Relaxed crystal structures

YBr2F (P63/mmc), relaxed in r2SCAN+rVV10:
{"group": "P6_3/mmc", "cell": {"a": 3.953, "c": 13.991}, "sites": [["Y", "2b", 0, 0, 0.25], ["Br", "4f", "1/3", "2/3", 0.6124], ["F", "2c", "1/3", "2/3", 0.25]]}

YAgS2 (Pnma), relaxed in r2SCAN+rVV10:
{"group": "Pnma", "cell": {"a": 13.376, "b": 4.04, "c": 6.645}, "sites": [["Ag", "4c", 0.0715, 0.25, 0.0848], ["Y", "4c", 0.3633, 0.25, 0.0112], ["S", "4c", 0.0366, 0.25, 0.7156], ["S", "4c", 0.2224, 0.25, 0.3046]]}

YAgSe2 (Pnma), relaxed in r2SCAN+rVV10:
{"group": "Pnma", "cell": {"a": 13.945, "b": 4.196, "c": 6.888}, "sites": [["Ag", "4c", 0.0624, 0.25, 0.0999], ["Y", "4c", 0.3646, 0.25, 0.9973], ["Se", "4c", 0.0409, 0.25, 0.7195], ["Se", "4c", 0.2231, 0.25, 0.2943]]}

YAuSe2 (Pnma), relaxed in r2SCAN+rVV10:
{"group": "Pnma", "cell": {"a": 13.179, "b": 4.229, "c": 7.587}, "sites": [["Au", "4c", 0.0993, 0.25, -0.015], ["Y", "4c", 0.3529, 0.25, 0.9879], ["Se", "4c", 0.0486, 0.25, 0.6783], ["Se", "4c", 0.2024, 0.25, 0.2517]]}

YAgTe2 (Pnma), relaxed in r2SCAN+rVV10:
{"group": "Pnma", "cell": {"a": 15.068, "b": 4.442, "c": 7.247}, "sites": [["Ag", "4c", 0.0533, 0.25, 0.1201], ["Y", "4c", 0.37, 0.25, 0.9785], ["Te", "4c", 0.0482, 0.25, 0.7315], ["Te", "4c", 0.2208, 0.25, 0.2727]]}
